Relaxed point defects in Tl2SnO3 (Pnma)

Each is one defect in a periodic cell, named by the atoms that it adds and removes. Nearby atoms may have rearranged, and its site needn't be the most stable one. Unless it was free, the lattice is the bulk crystal's, which may come from another functional.

Tl in place of one O atom (O35Sn12Tl25, charge -3), relaxed in r2SCAN:
72
Lattice="0 0 -10.1804 0 -12.0627 0 -12.8431 0 0" pbc="T T T"
O -5.649 -7.021 -10.071
O -5.696 -11.047 -10.027
Sn -7.917 -11.045 -9.916
O -8.808 -2.966 -8.722
O -4.009 -1.014 -8.675
O -8.73 -6.946 -8.597
O -4.096 -9.05 -8.545
O -4.133 -4.965 -8.493
Tl -11.228 -3.072 -8.422
Tl -1.665 -9.089 -8.288
Tl -11.105 -7.13 -8.313
Tl -1.591 -1.01 -8.291
Tl -11.036 -11.131 -8.16
Tl -1.662 -5.066 -8.221
Tl -4.701 -11.121 -7.162
Tl -4.753 -7.07 -7.059
Tl -8.075 -4.865 -7.122
Tl -4.698 -2.913 -7.108
O -10.57 -4.998 -6.917
O -10.637 -1.201 -6.861
O -2.3 -11.093 -6.81
O -2.31 -7.171 -6.804
O -2.263 -2.978 -6.804
Tl -7.894 -10.738 -6.698
O -10.36 -9.096 -6.736
Tl -8.212 -1.771 -6.495
Tl -8.135 -7.798 -6.135
O -12.091 -11.098 -5.436
O -12.066 -7.088 -5.257
Sn -11.516 -5.068 -5.204
O -0.785 -5.075 -5.22
Sn -1.337 -11.085 -5.104
Sn -11.488 -9.099 -5.123
Sn -1.319 -7.095 -5.112
Sn -1.332 -3.06 -5.078
Sn -11.545 -1.043 -5.124
O -12.087 -3.061 -5.001
O -0.75 -9.095 -4.917
O -0.791 -1.033 -4.926
O -10.554 -5.106 -3.496
O -2.334 -11.074 -3.409
O -10.61 -9.12 -3.372
O -2.307 -7.022 -3.414
Tl -8.106 -5.054 -3.385
O -2.347 -3.128 -3.405
O -10.567 -0.919 -3.436
Tl -4.76 -11 -3.295
Tl -4.743 -7.051 -3.216
Tl -4.781 -3.046 -3.234
Tl -8.107 -0.835 -3.123
Tl -8.124 -9.192 -3.044
Tl -11.125 -7.041 -1.968
Tl -11.126 -3.055 -2.046
Tl -1.749 -1.025 -1.97
Tl -11.216 -11.091 -1.868
Tl -1.704 -9.075 -1.947
Tl -1.714 -5.073 -1.919
O -8.678 -3.021 -1.887
O -8.691 -7.013 -1.8
O -4.237 -0.944 -1.838
O -4.189 -9.058 -1.728
O -4.17 -5.051 -1.711
O -8.831 -11.055 -1.53
O -7.188 -0.99 -0.277
O -7.196 -9.021 -0.25
O -7.18 -5.001 -0.162
Sn -7.744 -2.98 -0.17
Sn -7.74 -7.027 -0.083
Sn -5.135 -0.954 -0.102
Sn -5.148 -9.064 -0.024
Sn -5.114 -5.009 -0.002
O -5.645 -2.99 -0.013

Tl in place of one O atom (O35Sn12Tl25, charge +2, atomic moments summing to 0.7 μB), loosely relaxed in r2SCAN:
72
Lattice="0 0 -10.1804 0 -12.0627 0 -12.8431 0 0" pbc="T T T"
Sn -5.049 -5.028 -10.155
Sn -7.777 -11.06 -10.124
Tl -0.274 -11.061 -10.06
Sn -5.082 -9.068 -10.072
Sn -5.084 -0.989 -10.075
O -7.181 -9.038 -9.907
O -7.184 -1.02 -9.9
O -8.696 -6.934 -8.522
O -8.698 -3.131 -8.526
Tl -11.177 -6.988 -8.362
O -4.204 -5.013 -8.394
Tl -11.179 -3.065 -8.366
Tl -10.497 -11.055 -8.289
O -4.203 -9.047 -8.329
O -4.203 -1.005 -8.332
Tl -1.744 -5.011 -8.169
Tl -1.802 -8.97 -8.046
Tl -1.803 -1.1 -8.043
Tl -7.997 -8.767 -7.036
Tl -8.152 -5.03 -7.004
Tl -8.002 -1.298 -7.036
O -10.49 -9.1 -6.912
Tl -4.766 -6.984 -6.876
O -10.591 -5.022 -6.873
Tl -4.777 -3.058 -6.87
O -10.498 -0.952 -6.917
Tl -4.77 -11.059 -6.843
O -2.312 -11.069 -6.695
O -2.304 -6.978 -6.64
O -2.324 -3.068 -6.608
O -12.018 -11.06 -5.172
Sn -11.46 -9.062 -5.199
O -11.996 -7.051 -5.199
O -11.993 -3.005 -5.182
Sn -11.457 -0.994 -5.198
O -0.706 -9.054 -5.112
Sn -11.449 -5.029 -5.119
O -0.702 -1.003 -5.096
Sn -1.264 -11.061 -5.047
Sn -1.234 -7.037 -5.006
Sn -1.232 -3.017 -4.988
O -0.683 -5.028 -4.895
O -10.403 -9.076 -3.554
O -10.391 -0.967 -3.559
O -10.448 -5.029 -3.445
O -2.17 -11.059 -3.314
Tl -7.938 -9.039 -3.281
O -2.122 -7.121 -3.262
Tl -7.928 -1.015 -3.282
Tl -7.972 -5.03 -3.195
O -2.101 -2.945 -3.234
Tl -4.674 -11.051 -3.066
Tl -4.621 -7.033 -3.064
Tl -4.61 -3.023 -3.059
Tl -10.861 -11.06 -2.175
Tl -11.017 -7.075 -2.01
Tl -11.015 -2.974 -2.013
Tl -1.696 -9.039 -1.91
Tl -1.703 -1.01 -1.904
O -8.477 -11.061 -1.788
O -8.572 -7.133 -1.758
Tl -1.531 -5.04 -1.783
O -8.57 -2.927 -1.762
O -4.056 -9.065 -1.565
O -3.996 -5.029 -1.615
O -4.06 -0.98 -1.57
O -7.129 -5.029 -0.099
O -5.674 -11.061 -0.041
O -5.61 -7.055 -0.028
Sn -7.692 -7.026 -0.023
Sn -7.693 -3.033 -0.026
O -5.613 -3 -0.047

Sn in place of one O atom (O35Sn13Tl24, charge +2), loosely relaxed in r2SCAN:
72
Lattice="0 0 -10.1804 0 -12.0627 0 -12.8431 0 0" pbc="T T T"
Sn -7.872 -11.154 -10.11
O -7.256 -9.044 -10.08
O -7.165 -4.985 -10.056
O -5.525 -3.013 -10.077
Sn -5.029 -0.946 -10.118
Sn -5.176 -9.082 -10.023
Sn -5.056 -5.049 -10.005
O -5.725 -11.072 -9.843
Sn -10.218 -1.229 -9.088
O -8.717 -2.642 -8.829
Tl -11.22 -7.054 -8.609
O -8.771 -6.977 -8.616
Tl -12.118 -3.619 -8.398
Tl -11.861 -10.553 -8.33
O -4.293 -8.943 -8.269
O -4.22 -1.019 -8.327
O -4.32 -5.092 -8.187
Tl -1.85 -1.012 -8.089
Tl -1.929 -8.934 -8.011
Tl -1.986 -5.146 -7.919
Tl -8.331 -4.888 -7.276
Tl -8.223 -8.942 -7.236
O -10.8 -5.148 -7.081
O -10.693 -8.888 -7.006
O -10.364 -0.967 -7.035
Tl -4.837 -11.029 -6.888
Tl -4.864 -2.968 -6.832
Tl -7.788 -0.94 -6.817
O -2.372 -11.055 -6.662
Tl -4.964 -7.076 -6.701
O -2.429 -3.025 -6.595
O -2.48 -7.028 -6.429
O -12.076 -11.06 -5.591
O -12.1 -2.998 -5.606
Sn -11.487 -1.001 -5.371
Sn -11.535 -5.028 -5.264
Sn -11.512 -9.03 -5.226
Sn -1.293 -11.058 -5.032
O -0.732 -9.053 -5.043
O -12.059 -7.028 -5.044
O -0.747 -5.006 -5.022
Sn -1.303 -2.993 -4.997
O -0.698 -0.996 -5.011
Sn -1.296 -7.037 -4.857
O -10.439 -4.889 -3.67
O -10.42 -1.006 -3.748
O -10.462 -9.162 -3.602
Tl -7.956 -5.074 -3.464
Tl -7.958 -9.081 -3.309
Tl -7.862 -0.909 -3.282
O -2.069 -11.053 -3.247
O -2.035 -3.005 -3.192
Tl -4.535 -11.051 -3.054
O -2.046 -7.049 -3.065
Tl -4.546 -7.047 -2.902
Tl -4.495 -3.019 -2.94
Tl -11.015 -7.016 -2.168
Tl -10.918 -2.966 -2.166
Tl -10.928 -11.113 -2.098
O -8.48 -3.106 -1.972
O -8.547 -6.996 -1.867
O -8.496 -11.011 -1.827
Tl -1.459 -0.964 -1.732
Tl -1.591 -9.122 -1.628
Tl -1.484 -5.002 -1.636
O -4.08 -9.146 -1.46
O -3.922 -0.917 -1.536
O -3.937 -5.024 -1.422
O -7.027 -1.025 -0.48
Sn -7.558 -2.994 -0.258
Sn -7.726 -7.02 -0.102
O -5.656 -7.036 -0.029

Sn in place of one O atom (O35Sn13Tl24, charge +4), loosely relaxed in r2SCAN:
72
Lattice="0 0 -10.1804 0 -12.0627 0 -12.8431 0 0" pbc="T T T"
O -5.724 -11.055 -10.167
O -5.697 -7.026 -10.179
Sn -5.166 -1.012 -10.167
O -7.226 -5.026 -9.978
Sn -5.122 -5.024 -9.989
O -8.718 -11.061 -8.698
Tl -11.183 -11.064 -8.56
O -8.797 -7.186 -8.608
O -8.794 -2.863 -8.617
Tl -11.234 -6.991 -8.483
Tl -11.232 -3.045 -8.473
O -4.34 -9.033 -8.417
O -4.377 -1.02 -8.387
Tl -1.89 -9.049 -8.306
Tl -1.916 -1.015 -8.299
O -4.323 -5.009 -8.212
Tl -1.862 -5.014 -8.113
Tl -8.18 -5.019 -7.169
Tl -8.203 -9.105 -7.13
Tl -8.19 -0.947 -7.132
Tl -5.039 -11.041 -7.008
O -10.755 -9.17 -7.009
O -10.745 -0.873 -6.985
O -10.723 -5.012 -6.875
O -2.553 -11.063 -6.85
Tl -4.874 -7.092 -6.823
Tl -4.886 -2.962 -6.793
O -2.343 -7.181 -6.652
O -2.353 -2.863 -6.624
Sn -11.545 -8.972 -5.277
Sn -11.538 -1.089 -5.257
Sn -1.764 -11.062 -5.105
O -0.663 -9.352 -5.075
Sn -11.581 -5.03 -5.14
O -0.804 -5.026 -5.104
O -0.655 -0.705 -5.062
O -12.131 -7.086 -5.016
Sn -1.366 -7.054 -4.998
O -12.127 -2.971 -4.971
Sn -1.364 -3.001 -4.977
Sn -9.054 -11.051 -3.846
O -10.569 -9.569 -3.705
O -10.553 -0.484 -3.694
O -2.542 -11.071 -3.352
O -10.635 -5.041 -3.436
Tl -8.148 -5.038 -3.427
Tl -7.377 -1.647 -3.251
Tl -7.332 -8.433 -3.211
O -2.106 -7.099 -3.213
O -2.111 -2.974 -3.194
Tl -4.905 -11.076 -3.004
Tl -4.511 -6.862 -2.967
Tl -4.523 -3.165 -2.935
Tl -11.034 -7.109 -2.014
Tl -11.047 -2.995 -2.007
O -9.019 -11.047 -1.791
Tl -1.742 -9.15 -1.794
O -8.611 -6.857 -1.832
O -8.625 -3.212 -1.838
Tl -1.721 -0.921 -1.783
Tl -11.631 -11.076 -1.703
O -4.158 -9.027 -1.677
Tl -1.482 -5.038 -1.665
O -4.126 -1.01 -1.639
O -3.93 -5.024 -1.377
O -7.224 -9.043 -0.431
O -7.227 -1.008 -0.439
Sn -7.79 -11.058 -0.234
Sn -7.767 -7.014 -0.067
Sn -7.768 -3.04 -0.08
Sn -5.16 -9.036 0
O -5.697 -3.024 -0.034

Sn in place of one O atom (O35Sn13Tl24, charge -2), loosely relaxed in r2SCAN:
72
Lattice="0 0 -10.1804 0 -12.0627 0 -12.8431 0 0" pbc="T T T"
O -7.185 -5.026 -10.097
Sn -5.107 -5.026 -10.107
Sn -5.124 -9.079 -9.999
O -7.189 -9.02 -9.986
O -7.189 -1.027 -9.978
Sn -5.123 -0.973 -10.005
O -5.681 -11.056 -9.821
O -8.94 -11.064 -8.864
Tl -11.33 -11.058 -8.544
O -8.774 -7.027 -8.542
O -8.742 -3.03 -8.497
Tl -11.229 -7.013 -8.428
Tl -11.203 -3.036 -8.42
O -4.296 -5.023 -8.327
O -4.245 -1.118 -8.255
O -4.254 -8.92 -8.247
Tl -1.821 -8.995 -7.993
Tl -1.874 -5.024 -8.042
Tl -1.816 -1.053 -7.996
Tl -8.236 -9.186 -7.274
Tl -8.223 -0.857 -7.248
O -10.739 -9.09 -7.017
Tl -8.211 -5.059 -7.02
O -10.727 -0.952 -7.013
O -10.658 -5.03 -6.943
Tl -4.867 -11.052 -6.796
Tl -4.912 -7.003 -6.794
Tl -4.913 -3.033 -6.802
O -2.353 -11.058 -6.579
O -2.466 -6.91 -6.498
O -2.467 -3.147 -6.502
O -12.148 -7.006 -5.355
O -12.143 -3.045 -5.362
Sn -11.569 -9.022 -5.258
Sn -11.567 -1.025 -5.258
Sn -11.544 -5.027 -5.198
O -12.066 -11.055 -5.071
O -0.799 -9.035 -5.083
O -0.797 -1.018 -5.096
Sn -1.316 -11.06 -4.913
Sn -1.338 -7.025 -4.909
Sn -1.334 -3.027 -4.916
O -0.76 -5.025 -4.734
Tl -8.142 -8.202 -3.927
Tl -8.162 -1.863 -3.945
O -10.6 -8.823 -3.579
O -10.468 -5.028 -3.572
O -10.609 -1.219 -3.572
Tl -7.953 -5.011 -3.284
Tl -4.506 -11.042 -3.162
Sn -7.674 -11.069 -3.109
O -2.117 -7.146 -3.12
O -2.128 -2.899 -3.135
O -1.846 -11.069 -3.032
Tl -4.596 -7.173 -2.934
Tl -4.605 -2.88 -2.937
Tl -10.863 -11.048 -2.235
Tl -11.099 -6.972 -2.022
Tl -11.108 -3.079 -2.018
O -8.683 -7.007 -1.727
Tl -1.592 -5.013 -1.711
O -8.703 -3.038 -1.692
Tl -1.527 -9.091 -1.574
O -4.057 -5.026 -1.579
Tl -1.532 -0.973 -1.567
O -4.025 -9.148 -1.439
O -4.033 -0.905 -1.45
Sn -7.758 -11.06 -0.289
O -5.633 -7.035 -0.051
Sn -7.734 -7.042 -0.027
Sn -7.736 -3.006 -0.003
O -5.634 -3.015 -0.045

Sn in place of one O atom (O35Sn13Tl24, charge +3, atomic moments summing to 0.6 μB), loosely relaxed in r2SCAN:
72
Lattice="0 0 -10.1804 0 -12.0627 0 -12.8431 0 0" pbc="T T T"
Sn -5.162 -9.036 -10.169
O -5.701 -7.029 -10.173
Sn -5.164 -1.013 -10.159
O -5.726 -11.057 -10.15
O -7.225 -5.027 -9.991
Sn -5.125 -5.026 -9.988
O -8.743 -11.061 -8.707
O -8.796 -7.175 -8.611
O -8.787 -2.88 -8.611
Tl -11.22 -11.061 -8.525
Tl -11.251 -6.99 -8.478
Tl -11.242 -3.056 -8.483
O -4.345 -9.03 -8.403
O -4.37 -1.023 -8.382
Tl -1.894 -9.04 -8.252
O -4.332 -5.013 -8.21
Tl -1.911 -1.031 -8.248
Tl -1.856 -5.02 -8.094
Tl -8.188 -5.026 -7.168
Tl -8.246 -9.101 -7.122
Tl -8.238 -0.951 -7.124
Tl -5.033 -11.047 -6.983
O -10.753 -9.087 -7.042
O -10.75 -0.97 -7.035
O -10.7 -5.02 -6.895
O -2.561 -11.069 -6.809
Tl -4.862 -7.083 -6.802
Tl -4.871 -2.973 -6.782
O -2.354 -7.129 -6.629
O -2.361 -2.929 -6.611
Sn -11.598 -9.106 -5.299
Sn -11.595 -0.954 -5.291
Sn -11.553 -5.03 -5.155
Sn -1.704 -11.063 -5.086
O -0.76 -5.028 -5.104
O -0.769 -9.242 -5.019
O -12.085 -7.128 -5.037
Sn -1.323 -7.061 -4.99
Sn -1.322 -2.995 -4.977
O -12.082 -2.93 -5.02
O -0.765 -0.819 -5.014
Sn -9.07 -11.055 -3.872
O -10.508 -9.5 -3.7
O -10.507 -0.545 -3.694
O -10.607 -5.034 -3.45
Tl -8.14 -5.03 -3.419
O -2.541 -11.07 -3.349
Tl -7.364 -8.443 -3.221
O -2.111 -7.04 -3.212
O -2.108 -3.021 -3.199
Tl -7.39 -1.633 -3.249
Tl -4.89 -11.072 -3.011
Tl -4.508 -6.863 -2.973
Tl -4.507 -3.168 -2.95
Tl -11.042 -7.127 -2.077
Tl -11.053 -2.948 -2.073
O -8.986 -11.053 -1.807
Tl -1.737 -9.128 -1.817
O -8.61 -6.856 -1.836
O -8.624 -3.203 -1.835
Tl -1.714 -0.932 -1.807
Tl -11.583 -11.052 -1.735
O -4.16 -9.028 -1.665
Tl -1.474 -5.034 -1.672
O -4.131 -1.01 -1.636
O -3.936 -5.026 -1.375
O -7.226 -9.044 -0.421
O -7.226 -1.009 -0.426
Sn -7.792 -11.06 -0.227
Sn -7.771 -7.014 -0.07
Sn -7.77 -3.041 -0.077
O -5.698 -3.024 -0.023

Sn in place of one O atom (O35Sn13Tl24, charge -1, atomic moments summing to 0.5 μB), loosely relaxed in r2SCAN:
72
Lattice="0 0 -10.1804 0 -12.0627 0 -12.8431 0 0" pbc="T T T"
O -7.178 -5.024 -10.066
Sn -5.103 -5.023 -10.091
Sn -5.12 -9.061 -9.974
O -7.183 -9.019 -10.006
O -7.183 -1.024 -9.992
Sn -5.118 -0.984 -9.974
O -5.666 -11.054 -9.889
O -8.965 -11.061 -8.913
Tl -11.352 -11.055 -8.588
O -8.796 -7.036 -8.562
O -8.759 -3.023 -8.517
Tl -11.249 -7.02 -8.419
Tl -11.219 -3.036 -8.412
O -4.286 -5.021 -8.316
O -4.28 -8.941 -8.211
O -4.275 -1.092 -8.212
Tl -1.858 -5.027 -8.057
Tl -1.839 -8.996 -8.007
Tl -1.836 -1.054 -8.01
Tl -8.256 -9.194 -7.31
Tl -8.245 -0.845 -7.291
O -10.762 -9.127 -7.019
Tl -8.225 -5.057 -7.041
O -10.755 -0.913 -7.021
O -10.684 -5.035 -6.93
Tl -4.875 -11.049 -6.77
Tl -4.901 -6.989 -6.763
Tl -4.901 -3.053 -6.764
O -2.376 -11.058 -6.579
O -2.442 -6.931 -6.511
O -2.443 -3.126 -6.517
Sn -11.567 -9.031 -5.251
O -12.132 -7.017 -5.298
O -12.131 -3.038 -5.32
Sn -11.565 -1.02 -5.257
Sn -11.532 -5.028 -5.171
O -0.798 -9.044 -5.079
O -0.797 -1.013 -5.089
O -12.069 -11.058 -4.975
Sn -1.32 -11.061 -4.933
Sn -1.333 -7.027 -4.909
Sn -1.332 -3.03 -4.918
O -0.749 -5.027 -4.718
Tl -8.14 -8.16 -3.976
Tl -8.151 -1.897 -3.991
O -10.548 -8.886 -3.597
O -10.553 -1.17 -3.601
O -10.453 -5.026 -3.548
Tl -7.928 -5.014 -3.276
Sn -7.665 -11.066 -3.148
O -2.054 -11.063 -3.127
O -2.132 -7.144 -3.131
O -2.14 -2.91 -3.144
Tl -4.505 -11.049 -2.962
Tl -4.609 -7.134 -2.907
Tl -4.618 -2.916 -2.912
Tl -10.86 -11.06 -2.295
Tl -11.055 -6.993 -2.021
Tl -11.061 -3.06 -2.021
O -8.656 -6.996 -1.742
Tl -1.569 -5.021 -1.728
O -8.674 -3.046 -1.709
Tl -1.532 -9.073 -1.616
O -4.038 -5.023 -1.555
Tl -1.54 -0.985 -1.62
O -3.993 -9.147 -1.399
O -4.001 -0.897 -1.406
Sn -7.745 -11.058 -0.291
O -5.628 -7.034 -0.062
O -5.628 -3.011 -0.056
Sn -7.735 -7.036 -0.029
Sn -7.734 -3.007 -0.007

Sn in place of one Tl atom (O36Sn13Tl23, charge +1), loosely relaxed in r2SCAN:
72
Lattice="0 0 -10.1804 0 -12.0627 0 -12.8431 0 0" pbc="T T T"
O -5.676 -3.007 -10.151
Sn -5.117 -9.053 -10.093
O -5.678 -7.047 -10.146
Sn -5.114 -0.999 -10.093
O -5.703 -11.058 -9.974
Sn -5.122 -5.028 -10.047
O -8.862 -11.063 -8.741
O -8.789 -7.092 -8.728
O -8.794 -2.968 -8.738
Tl -11.346 -11.05 -8.469
Tl -11.256 -6.989 -8.455
Tl -11.262 -3.063 -8.464
O -4.308 -8.999 -8.318
O -4.347 -5.023 -8.26
O -4.31 -1.046 -8.317
Tl -1.852 -8.986 -8.132
Tl -1.866 -5.028 -8.06
Tl -1.854 -1.07 -8.132
Tl -8.184 -5.024 -7.259
Tl -8.267 -9.06 -7.215
Tl -8.276 -1.001 -7.219
O -10.709 -8.97 -6.973
O -10.721 -1.075 -6.987
Tl -4.878 -11.053 -6.88
O -10.652 -5.021 -6.891
Tl -4.865 -7.041 -6.779
Tl -4.866 -3.007 -6.779
O -2.39 -11.061 -6.732
O -2.386 -7.021 -6.567
O -2.387 -3.039 -6.565
O -12.138 -11.059 -5.3
Sn -11.556 -9.073 -5.225
Sn -11.555 -0.983 -5.231
Sn -1.368 -11.06 -5.077
O -0.781 -9.042 -5.07
Sn -11.486 -5.029 -5.133
O -0.708 -5.029 -5.092
O -0.779 -1.015 -5.074
O -12.02 -7.068 -4.924
Sn -1.299 -7.028 -4.944
O -12.017 -2.987 -4.925
Sn -1.296 -3.03 -4.944
O -10.415 -9.369 -3.626
O -10.403 -0.673 -3.642
O -10.47 -5.025 -3.466
Tl -7.838 -8.955 -3.391
Tl -8 -5.034 -3.418
Tl -7.831 -1.1 -3.399
O -2.219 -11.065 -3.323
O -2.112 -7.015 -3.173
O -2.11 -3.043 -3.174
Tl -4.625 -11.055 -3.027
Tl -4.561 -7.009 -2.968
Tl -4.561 -3.04 -2.966
Sn -10.732 -11.061 -2.368
Tl -11.049 -7.049 -2.077
Tl -11.039 -3 -2.087
O -8.586 -7.02 -1.955
O -8.576 -3.038 -1.964
O -8.678 -11.064 -1.932
Tl -1.567 -9.109 -1.766
Tl -1.564 -0.95 -1.765
Tl -1.541 -5.027 -1.668
O -4.032 -9.093 -1.532
O -3.99 -5.025 -1.46
O -4.029 -0.951 -1.532
O -7.185 -9.07 -0.319
O -7.182 -0.984 -0.317
Sn -7.754 -11.06 -0.159
Sn -7.739 -7.042 -0.193
Sn -7.737 -3.011 -0.198
O -7.199 -5.027 -0.121
